Relaxed structures: amorphous Hf36Al29Zr23Si12 oxide

A learned potential made each cell by melting and quenching, and DFT then relaxed it at 0 K.

A cell of the glass, with its volume free (Al10Hf13O65Si4Zr8), relaxed in r2SCAN+rVV10:
100
Lattice="10.6273 0 0 0 10.6273 0 0 0 10.6273" pbc="T T T"
Hf 1.796 1.134 0.049
O 6.329 3.861 0.033
O 2.897 7.864 0.445
Si 4.807 1.065 0.607
O 1.237 2.974 0.729
O 3.797 5.218 0.707
O 4.23 10.135 0.786
O 3.558 2.035 0.993
Al 5.576 5.117 1.025
O 1.147 5.634 0.999
O 7.199 8.791 1.127
O 6.168 1.172 1.433
Hf 8.004 0.328 1.501
Si 10.378 8.437 1.502
O 1.618 10.606 1.671
Zr 2.773 3.895 1.984
Hf 3.1 9.097 2.028
O 9.8 9.876 2.024
O 9.58 7.206 2.171
O 4.964 3.966 2.31
O 6.655 5.996 2.309
O 8.896 1.864 2.381
O 1.146 8.291 2.504
O 4.675 7.807 2.717
Zr 0.497 5.966 2.931
Zr 6.666 8.048 2.929
O 0.847 3.906 3.099
O 2.613 5.766 3.212
O 7.36 10.076 3.245
O 9.268 4.937 3.309
Hf 0.769 10.215 3.63
Hf 9.769 3.018 3.672
Al 7.595 5.353 3.654
O 2.908 10.295 3.708
O 3.213 2.926 3.86
Al 3.951 6.602 3.927
Hf 5.226 3.1 4.004
O 5.346 1.082 4.195
O 0.619 1.507 4.155
O 7.243 3.732 4.389
O 7.837 7.021 4.363
Si 6.579 0.089 4.513
O 5.148 5.489 4.617
O 0.329 6.957 4.838
O 9.618 9.415 4.812
O 3.385 7.995 4.86
O 5.816 9.315 4.921
Al 2.058 2.273 4.973
Al 9.341 7.65 5.081
O 7.667 0.958 5.376
Zr 3.881 9.981 5.525
O 1.438 9.665 5.602
O 9.41 3.18 5.771
O 1.386 3.501 6.028
O 5.309 3.19 6.057
Hf 1.808 7.65 6.093
O 2.904 1.214 6.159
O 3.09 6.035 6.355
Hf 7.389 2.896 6.475
Hf 9.259 10.488 6.519
Zr 5.135 5.375 6.648
O 0.181 1.285 6.776
Si 0.084 2.949 6.781
O 8.994 7.401 6.782
O 5.056 0.319 7.068
O 5.915 7.106 7.095
O 7.552 9.643 7.171
O 3.038 9.09 7.348
O 7.171 4.677 7.44
Al 7.399 7.899 7.377
Hf 1.591 0.072 7.719
O 8.468 1.422 7.749
Hf 4.229 2.203 7.767
O 1.044 6.822 7.78
O 10.462 9.487 7.817
O 3.933 4.237 7.937
Al 2.584 5.533 7.971
O 6.304 2.338 8.124
O 10.446 3.521 8.22
Zr 6.563 0.319 8.497
O 2.481 1.709 8.667
Hf 10.043 7.574 8.772
O 3.448 6.781 8.97
O 8.033 7.893 9.041
Al 9.15 1.67 9.392
O 1.81 4.941 9.386
Hf 3.704 8.722 9.358
O 5.704 9.084 9.35
Zr 7.536 4.747 9.512
O 2.18 9.995 9.539
O 4.905 1.117 9.606
O 0.102 1.05 9.658
O 9.454 5.785 9.678
O 8.005 0.471 10.097
O 8.882 3.237 10.153
Zr 0.129 4.246 10.162
Al 6.796 7.992 10.252
O 6.319 6.324 10.379
Al 2.588 6.175 10.544
O 10.583 8.31 10.544

A cell of the glass, with its volume free (Al10Hf12O63Si4Zr8), relaxed in r2SCAN+rVV10:
97
Lattice="10.6157 0 0 0 10.6157 0 0 0 10.6157" pbc="T T T"
O 3.737 10.425 0.284
O 9.923 0.315 0.423
O 0.828 8.043 0.553
O 7.738 9.075 0.739
O 6.1 0.777 0.829
Hf 4.248 1.834 0.817
O 0.118 2.671 0.8
Al 5.779 4.604 0.788
O 7.699 4.824 1.039
O 0.048 5.567 1.119
O 3.16 7.732 1.404
Zr 1.507 3.988 1.522
O 5.626 8.462 1.717
Al 9.929 1.43 1.751
O 5.736 3.094 1.832
O 5.014 5.82 1.767
Si 4.533 7.272 2.169
Si 7.165 8.767 2.247
O 8.489 2.066 2.448
Zr 9.068 5.337 2.422
Hf 1.327 7.307 2.36
O 3.006 2.756 2.481
O 4.464 0.751 2.656
Hf 6.539 1.548 2.748
O 2.07 5.434 2.962
O 7.835 7.481 2.98
O 10.507 3.943 3.114
O 0.235 1.189 3.219
O 7.215 10.064 3.256
O 10.234 6.804 3.36
O 1.603 8.886 3.504
Si 3.735 1.793 3.643
O 4.333 7.446 3.75
O 8.095 4.435 3.969
O 9.584 9.464 4.076
Al 9.135 7.801 4.233
O 5.065 2.399 4.368
Zr 9.52 2.716 4.405
Hf 0.916 10.409 4.523
Al 1.945 4.779 4.608
O 2.647 1.228 4.67
O 7.582 1.579 4.681
Al 8.349 10.512 4.834
O 3.625 5.021 5.194
Al 4.354 6.699 5.27
O 9.828 0.865 5.536
O 1.235 3.32 5.468
O 1.006 5.842 5.605
O 5.616 0.172 5.739
O 8.546 7.017 5.681
Al 6.161 1.889 5.764
Zr 7.534 5.144 5.804
O 5.824 6.276 6.098
O 6.216 3.63 6.2
O 9.204 3.822 6.185
O 0.463 8.801 6.2
Al 2.197 2.028 6.361
Al 4.568 4.168 6.429
O 8.311 9.652 6.494
O 1.463 0.449 6.563
O 3.587 7.523 6.616
Hf 1.634 7.282 6.881
O 3.673 2.761 6.998
Hf 0.28 4.426 7.168
O 7.111 1.49 7.334
Zr 10.352 10.363 7.313
Hf 6.392 10.139 7.355
O 10.387 6.496 7.659
Hf 8.667 7.572 7.708
O 7.668 5.727 7.808
O 1.35 2.752 8.023
O 4.452 5.001 7.978
O 1.899 5.347 8.037
O 6.731 8.257 8.236
O 9.572 1.411 8.419
Hf 5.357 6.734 8.424
Si 7.955 1.622 8.715
O 5.059 10.58 8.691
O 1.739 7.758 8.828
O 9.577 9.091 8.785
Zr 3.063 3.875 8.994
O 10.103 4.415 9.104
O 1.343 10.46 9.286
O 7.589 0.12 9.361
O 7.672 2.954 9.507
O 4.386 8.073 9.634
Zr 0.674 1.632 9.715
Hf 8.146 4.943 9.652
Zr 0.48 6.294 9.746
O 9.045 6.778 9.781
O 6.164 5.706 9.909
Al 8.889 9.789 10.247
O 4.64 3.559 10.328
Hf 2.507 8.911 10.264
O 2.468 2.33 10.44
Hf 5.628 9.756 10.368
O 2.135 5.012 10.518

A cell of the glass, with its volume free (Al10Hf13O65Si4Zr8), relaxed in r2SCAN+rVV10:
100
Lattice="10.7745 0 0 0 10.7745 0 0 0 10.7745" pbc="T T T"
O 6.726 6.923 0.163
Zr 5.427 2.763 0.337
O 2.494 4.958 0.402
O 1.263 2.499 0.471
O 1.205 9.34 0.483
Zr 1.903 0.501 0.717
Al 1.635 6.468 0.783
O 6.931 9.952 0.802
O 3.178 7.423 0.902
O 3.54 10.024 0.923
O 9.438 2.559 1.149
O 9.194 8.246 1.053
Al 2.32 3.509 1.384
O 3.647 2.332 1.52
Zr 7.328 8.133 1.713
Hf 5.215 10.526 1.751
O 6.115 1.648 1.985
O 5.342 4.145 2.064
O 5.279 8.618 2.429
O 1.436 6.661 2.508
O 1.593 0.433 2.659
Al 9.193 3.197 2.686
O 7.368 6.269 2.812
Hf 3.591 7.48 2.884
O 1.772 3.765 3.063
Si 6.197 5.087 3.126
O 7.66 4.006 3.231
O 10.102 4.667 3.305
Hf 4.973 2.459 3.438
O 4.384 0.412 3.532
O 5.045 6.246 3.527
O 7.989 8.891 3.497
Al 8.745 5.698 3.759
O 8.993 2.07 4.048
O 9.855 7.11 4.071
O 2.764 8.863 4.146
Hf 2.547 0.168 4.305
Hf 0.872 5.917 4.262
Si 1.756 3.004 4.501
O 2.854 6.126 4.479
Si 9.227 8.614 4.457
O 10.275 9.852 4.509
O 5.729 4.246 4.585
O 3.244 2.339 4.653
O 6.275 1.828 4.847
O 0.942 1.62 4.879
Zr 7.771 3.255 5.342
Hf 9.863 0.835 5.391
O 8.3 5.274 5.446
O 1.157 4.157 5.493
Hf 4.484 5.629 5.654
Al 2.363 8.375 5.839
O 8.722 8.35 6.005
O 1.032 7.232 6.102
O 8.038 0.249 6.171
O 5.379 9.724 6.187
O 2.184 10.136 6.291
O 6.152 6.51 6.441
Hf 6.097 0.748 6.518
O 9.515 2.768 6.462
O 3.7 7.439 6.516
O 3.919 4.178 6.819
Zr 8.302 6.612 7.095
O 6.965 2.803 7.244
O 10.291 0.034 7.274
Hf 5.35 8.186 7.397
Zr 0.328 3.711 7.475
O 10.101 5.517 7.491
O 4.452 1.332 7.655
O 1.817 2.19 7.7
Hf 8.513 9.69 7.722
Al 3.523 2.845 7.884
Hf 1.342 0.156 8.066
O 7.232 8.132 8.095
Hf 0.807 6.856 8.245
O 1.709 4.861 8.426
O 9.743 7.999 8.393
O 6.594 10.742 8.414
O 1.338 8.939 8.639
O 7.613 5.515 8.714
Zr 7.916 3.4 8.898
Al 4.6 0.155 9.003
O 4.54 9.142 9.003
O 9.932 3.124 9.168
O 4.965 5.962 9.161
O 2.691 6.914 9.171
Al 3.282 5.204 9.447
O 2.848 0.174 9.484
O 3.982 3.429 9.527
O 8.736 10.192 9.664
Si 6.404 5.82 9.851
O 0.281 0.594 9.981
Al 7.181 0.2 10.138
O 7.385 1.972 10.123
Hf 2.873 8.707 10.106
Zr 10.231 8.86 10.349
O 6.611 4.28 10.428
O 0.406 6.895 10.359
O 5.295 0.755 10.495
Al 10.442 2.188 10.588

A cell of the glass, with its volume free (Al10Hf12O65Si5Zr8), relaxed in r2SCAN+rVV10:
100
Lattice="10.7661 0 0 0 10.7661 0 0 0 10.7661" pbc="T T T"
Zr 10.316 6.782 0.031
O 3.917 0.075 0.1
O 5.539 3.592 0.36
Al 4.797 1.652 0.503
O 8.944 0.58 0.592
Si 7.88 1.838 0.612
O 0.958 2.635 0.64
O 6.233 9.22 0.633
O 1.263 6.39 1.118
O 3.672 8.148 1.111
O 6.443 1.185 1.197
O 3.5 5.208 1.179
O 5.898 6.155 1.217
Si 5.076 4.784 1.347
O 8.532 3.075 1.362
Al 10.258 3.491 1.528
O 3.825 2.071 1.869
O 9.389 6.942 1.935
Hf 7.357 7.332 1.858
O 8.289 9.298 1.994
O 1.068 10.616 1.972
Zr 1.8 1.59 2.454
Al 1.871 5.303 2.485
Zr 9.923 0.007 2.586
O 10.556 1.998 2.74
O 0.038 4.768 2.726
Zr 6.409 10.336 2.697
O 5.303 4.155 2.834
O 2.37 3.751 3.123
Zr 4.068 7.989 3.079
O 4.27 9.989 3.065
O 6.15 8.308 3.16
Al 3.927 2.984 3.427
O 8.045 0.592 3.459
O 7.568 5.886 3.514
O 2.443 6.646 3.525
Zr 9.589 6.038 3.762
O 2.933 1.458 4.198
O 10.534 10.105 4.33
O 5.699 0.731 4.37
O 4.714 6.393 4.481
Hf 6.035 4.989 4.61
O 4.693 3.399 4.977
Hf 3.952 10.639 5.011
O 9.788 7.468 5.145
O 3.295 8.601 5.147
O 7.501 3.35 5.151
Hf 7.466 1.259 5.293
Al 3.01 6.76 5.288
O 9.606 4.922 5.628
O 9.302 1.211 6.108
O 1.542 6.286 6.07
Zr 9.754 9.743 6.056
O 7.785 9.894 6.059
Si 8.277 4.256 6.277
O 5.224 9.821 6.345
Al 3.98 2.844 6.449
O 7.178 5.452 6.558
O 3.66 1.185 6.834
O 2.714 3.995 6.837
Hf 10.587 6.461 6.807
O 3.995 6.596 6.874
O 6.855 1.224 7.255
O 10.733 8.395 7.341
O 5.117 3.734 7.47
Hf 4.316 8.483 7.533
Al 6.602 10.063 7.538
O 8.657 3.431 7.61
Al 4.232 5.233 7.904
O 6.43 8.132 7.913
O 10.34 10.719 7.94
O 2.598 9.597 8.037
Hf 8.819 1.299 8.108
O 0.338 4.628 8.068
Si 1.851 4.134 8.182
O 9.365 6.265 8.561
Hf 3.454 0.604 8.83
Hf 7.284 6.515 8.75
O 5.095 10.107 8.799
O 7.907 10.277 8.819
O 1.957 2.668 8.915
Hf 0.732 9.378 8.924
O 2.829 5.149 9.048
Al 9.529 4.311 9.113
O 5.517 5.553 9.081
Hf 6.185 3.48 9.186
O 10.146 2.408 9.345
O 4.683 2.051 9.514
O 4.096 7.898 9.499
O 7.786 4.655 9.564
O 1.207 7.422 9.583
O 1.408 0.469 9.783
O 7.546 2.048 9.79
Si 0.841 1.991 9.924
O 10.103 8.935 10.404
O 7.964 7.414 10.529
Zr 2.85 6.699 10.598
Al 4.639 9.231 10.612
Hf 8.184 9.531 10.617
O 10.17 4.743 10.763

A cell of the glass, with its volume free (Al10Hf13O65Si4Zr8), relaxed in r2SCAN+rVV10:
100
Lattice="10.5294 0 0 0 10.5294 0 0 0 10.5294" pbc="T T T"
Hf 0.685 8.585 0.045
O 10.249 1.774 0.142
O 3.218 4.667 0.37
Hf 9.093 5.863 0.56
Hf 8.499 2.522 0.805
Al 8.173 9.773 0.805
Al 1.758 5.395 0.918
Al 5.302 3.183 1.1
Zr 5.679 7.475 1.059
O 9.898 9.666 1.113
O 4.777 1.482 1.168
O 7.416 0.738 1.298
O 1.092 7.019 1.323
O 4.784 9.436 1.525
O 1.971 9.508 1.525
Hf 0.763 0.754 1.609
O 6.916 3.372 1.762
O 9.508 4.15 1.842
O 7.231 8.734 1.914
Al 5.853 0.283 1.997
O 3.816 7.11 2.16
O 9.179 6.835 2.399
Al 3.33 8.821 2.393
O 6.521 6.28 2.52
O 9.547 1.598 2.615
O 4.731 3.899 2.584
O 1.538 4.912 2.595
O 1.579 2.136 2.698
Zr 3.587 5.374 3.214
Hf 0.112 3.329 3.299
Hf 0.427 6.702 3.394
Zr 6.595 4.377 3.54
O 5.994 0.375 3.72
Hf 7.735 7.65 3.659
O 0.981 8.501 3.971
O 3.599 9.095 4.125
Al 8.735 1.129 4.227
O 7.862 2.835 4.154
O 8.837 9.842 4.241
O 10.248 5.032 4.404
O 2.347 6.42 4.49
O 4.976 5.643 4.625
O 2.963 3.868 4.712
O 7.518 5.715 4.924
O 10.224 2.031 5.025
O 6.273 8.175 5.021
O 5.61 3.251 5.129
O 9.292 7.457 5.068
Zr 5.215 9.928 5.193
O 3.951 1.294 5.485
Si 4.042 2.915 5.468
Hf 2.253 8.259 5.497
Al 9.524 9.113 5.694
Al 7.183 2.644 5.819
O 7.972 1.059 5.936
Hf 2.249 5.239 6.249
Hf 9.466 5.637 6.212
Zr 5.901 6.39 6.308
O 0.818 6.648 6.335
Si 10.069 2.71 6.51
O 0.695 3.877 6.486
O 0.646 9.372 6.457
O 8.634 3.625 6.55
O 3.626 6.917 6.692
O 3.487 9.508 6.688
O 3.561 3.236 7.013
O 5.8 0.044 7.121
O 8.571 9.197 7.21
O 6.45 2.477 7.442
O 7.746 6.079 7.458
Hf 3.962 0.951 7.576
O 9.978 1.722 7.78
O 5.37 5.005 7.794
O 5.951 7.903 7.802
O 1.923 0.695 7.878
Zr 7.654 0.626 7.957
Si 1.145 9.788 7.957
O 9.979 5.214 8.158
O 2.193 5.395 8.341
Hf 4.045 8.224 8.409
Hf 7.061 4.003 8.627
Zr 7.878 7.85 8.65
O 1.899 8.527 8.744
Si 0.774 4.648 8.84
O 1.414 3.174 9
Zr 3.806 4.098 9.021
O 0.074 10.128 9.12
Al 0.733 1.531 9.195
O 4.013 2.083 9.25
O 4.172 10.099 9.238
O 7.711 2.026 9.453
O 7.595 9.641 9.641
O 9.668 7.486 9.869
O 4.42 7.248 10.042
O 5.607 3.928 10.062
O 8.337 4.3 10.147
Al 3.72 0.787 10.449
O 0.439 5.101 10.38
O 7.271 6.79 10.39
O 1.99 0.961 10.519

A cell of the glass, with its volume free (Al10Hf12O63Si4Zr8), relaxed in r2SCAN+rVV10:
97
Lattice="10.6003 0 0 0 10.6003 0 0 0 10.6003" pbc="T T T"
O 2.09 6.771 0.116
O 4.634 9.276 0.112
O 6.505 1.188 0.219
Al 5.214 5.265 0.16
O 3.683 4.315 0.282
O 2.169 9.246 0.426
O 4.049 1.735 0.496
O 6.379 3.709 0.905
Hf 0.554 8.174 0.979
Hf 2.836 0.326 1.239
Hf 8.273 0.302 1.18
Zr 10.386 3.145 1.156
O 6.958 9.353 1.197
O 1.235 1.525 1.424
O 10.091 9.809 1.488
O 5.523 5.806 1.809
Al 5.34 9.272 1.775
Al 3.002 4.246 1.921
Zr 5.484 2.021 2.03
O 10.141 6.67 1.958
O 1.268 4.294 2.152
Al 7.179 4.782 2.207
O 4.657 0.184 2.332
O 8.811 3.939 2.337
O 9.503 1.631 2.355
O 7.133 1.178 2.802
O 7.652 6.361 2.75
O 4.584 8.11 2.849
O 3.782 2.996 2.884
O 3.279 5.728 2.896
O 1.547 7.831 2.883
Si 4.711 6.514 3.031
O 2.259 10.242 3.044
Hf 0.297 0.352 3.062
Si 9.025 7.025 3.119
Zr 1.145 5.915 3.543
O 8.904 8.587 3.501
O 6.53 3.815 3.566
Zr 8.303 2.505 3.929
O 1.218 1.744 4.253
O 9.805 6.25 4.39
O 9.227 0.64 4.509
O 5.375 6.299 4.5
Hf 2.204 8.857 4.571
O 0.404 9.712 4.781
Zr 3.054 2.728 4.879
O 1.71 4.541 5.06
O 4.296 1.167 5.22
O 1.79 7.002 5.248
Hf 8.827 9.346 5.37
O 9.65 2.891 5.501
Hf 6.086 4.539 5.516
O 6.904 2.502 5.645
O 7.731 7.506 5.576
O 6.787 9.901 5.752
Hf 0.246 1.264 5.935
O 4.348 3.82 5.898
O 3.954 8.799 5.959
Al 9.108 6.402 6.07
Zr 5.883 7.883 6.053
O 7.987 4.962 6.182
Hf 5.874 0.972 6.396
Al 1.46 5.642 6.497
O 2.072 2.141 6.643
O 9.806 8.009 6.67
O 1.92 10.009 6.669
Al 9.211 3.85 6.936
O 9.568 10.568 6.948
O 10.272 5.318 6.987
O 5.623 6.096 6.988
Si 3.396 9.632 7.314
O 10.596 2.42 7.816
O 1.506 6.928 7.771
O 4.608 10.594 7.822
O 1.881 4.477 7.95
Si 1.57 2.876 7.999
Zr 0.527 8.845 8.021
O 8.299 3.115 8.221
O 6.263 8.262 8.209
O 7.01 0.935 8.252
O 2.914 8.779 8.59
Hf 9.21 0.955 8.738
Al 5.876 6.561 8.651
O 5.111 2.958 8.784
O 0.245 10.442 9.148
O 2.211 2.285 9.318
Hf 0.923 5.882 9.377
O 6.559 5.199 9.549
Zr 6.306 9.993 9.522
Hf 6.896 2.942 9.577
O 10.466 7.629 9.693
Al 3.746 2.85 9.827
O 8.302 10.048 9.818
O 4.59 6.731 9.863
O 10.576 4.326 10.177
Al 3.352 8.058 10.164
O 8.962 1.953 10.53
